Relaxed structures: B2S2Te

One point defect at a time was put into a sheet of B2S2Te: S vacancy; Te vacancy; B-on-Te antisite. The perfect cell has 35 atoms. Its lattice was held, and the atoms relaxed.

A sheet of B2S2Te, relaxed in PBE (GPAW):
35
Lattice="-1.5621 -8.1167 0 7.8103 2.7056 0 0 0 19.4796" pbc="T T F"
S 1.562 -6.313 6.477
S 0 -3.607 6.477
S 3.124 -3.607 6.477
S 6.248 -3.607 6.477
S 1.562 -0.902 6.477
S 4.686 -0.902 6.477
S 6.248 1.804 6.477
B 0 -5.411 7.221
B 3.124 -5.411 7.221
B 1.562 -2.706 7.221
B 4.686 -2.706 7.221
B 0 0 7.221
B 3.124 0 7.221
B 6.248 0 7.221
Te 0 -5.411 9.74
Te 3.124 -5.411 9.74
Te 1.562 -2.706 9.74
Te 4.686 -2.706 9.74
Te 0 0 9.74
Te 3.124 0 9.74
Te 6.248 0 9.74
B 0 -5.411 12.259
B 3.124 -5.411 12.259
B 1.562 -2.706 12.259
B 4.686 -2.706 12.259
B 0 0 12.259
B 3.124 0 12.259
B 6.248 0 12.259
S 0 -7.215 13.003
S 1.562 -4.509 13.003
S 4.686 -4.509 13.003
S 0 -1.804 13.003
S 3.124 -1.804 13.003
S 6.248 -1.804 13.003
S 4.686 0.902 13.003

A neutral S vacancy in a sheet of B2S2Te, 35-atom cell, relaxed in PBE (GPAW):
34
Lattice="-1.5621 -8.1167 0 7.8103 2.7056 0 0 0 19.4796" pbc="T T F"
S 1.56 -6.31 6.505
S -0.001 -3.606 6.496
S 3.124 -3.607 6.5
S 6.247 -3.611 6.505
S 1.566 -0.902 6.505
S 4.688 -0.901 6.496
S 6.248 1.802 6.496
B -0.003 -5.405 7.217
B 3.125 -5.411 7.235
B 1.562 -2.706 7.235
B 4.686 -2.705 7.235
B 3.131 -0.001 7.217
B 6.248 0 7.243
B 7.806 2.7 7.217
Te 3.081 -5.38 9.772
Te 4.681 -2.758 9.772
Te 1.61 -2.684 9.772
Te 6.248 0 9.781
Te -0.105 -5.442 9.881
Te 0.079 -0.076 9.881
Te 3.15 0.106 9.881
B -0.018 -5.314 12.145
B 3.217 -0.033 12.145
B 7.735 2.642 12.145
B 3.089 -5.403 12.258
B 1.587 -2.679 12.258
B 4.697 -2.74 12.258
B 6.248 0 12.291
S 4.705 -4.554 12.919
S 1.514 -4.504 12.919
S 0.016 -1.776 12.94
S 3.153 -1.765 12.919
S 6.264 -1.831 12.94
S 4.654 0.902 12.94

A neutral Te vacancy in a sheet of B2S2Te, 35-atom cell, relaxed in PBE (GPAW):
34
Lattice="-1.5621 -8.1167 0 7.8103 2.7056 0 0 0 19.4796" pbc="T T F"
S 1.553 -6.312 6.529
S 0.006 -3.601 6.529
S 3.127 -3.616 6.529
S 6.244 -3.611 6.51
S 1.561 -0.896 6.51
S 4.686 -0.902 6.547
S 6.254 1.802 6.51
B -0.015 -5.41 7.25
B 3.131 -5.425 7.25
B 1.571 -2.693 7.25
B 4.696 -2.718 7.268
B 0 0 7.276
B 3.109 -0.002 7.268
B 6.254 0.014 7.268
Te 3.243 -5.551 9.735
Te -0.181 -5.444 9.735
Te 4.624 -2.879 9.745
Te 1.624 -2.532 9.735
Te 6.429 0.033 9.745
Te 3.005 0.14 9.745
B -0.006 -5.426 12.211
B 3.14 -5.409 12.211
B 1.553 -2.693 12.211
B 4.677 -2.718 12.23
B 0 0 12.204
B 3.117 0.014 12.23
B 6.264 -0.001 12.23
S 1.562 -4.509 12.933
S -0.006 -7.213 12.97
S 4.687 -4.515 12.97
S 0.005 -1.8 12.97
S 3.121 -1.795 12.95
S 6.243 -1.81 12.95
S 4.695 0.9 12.95

A neutral B-on-Te antisite in a sheet of B2S2Te, 35-atom cell, relaxed in PBE (GPAW):
35
Lattice="-1.5621 -8.1167 0 7.8103 2.7056 0 0 0 19.4796" pbc="T T F"
S 0.201 -3.717 6.513
S 1.791 -6.422 6.563
S 3.362 -3.747 6.642
S 4.88 -1.061 6.62
S 1.738 -0.999 6.619
S 6.462 -3.796 6.808
S 6.509 1.693 6.788
B 0.226 -5.499 7.295
B 1.767 -2.827 7.278
B 3.322 -0.116 7.299
B 6.445 -0.148 7.313
B 3.324 -5.547 7.425
B 4.885 -2.836 7.495
B 0.301 -0.193 7.844
B 0.633 -0.429 9.537
Te 0.057 -5.173 9.707
Te 1.603 -2.568 9.675
Te 6.065 -0.121 9.738
Te 2.937 0.133 9.669
Te 3.279 -5.469 9.79
Te 4.905 -3.036 9.846
B 0.217 -0.134 11.15
B -0.326 -5.22 12.116
B 5.946 0.153 12.119
B 1.278 -2.553 12.16
B 2.834 0.203 12.164
B 2.824 -5.191 12.39
B 4.335 -2.542 12.445
S -0.4 -7.114 12.505
S -0.263 -1.532 12.525
S 1.198 -4.352 12.92
S 2.792 -1.57 12.946
S 5.96 -1.626 12.941
S 4.4 1.068 12.901
S 4.292 -4.285 13.079
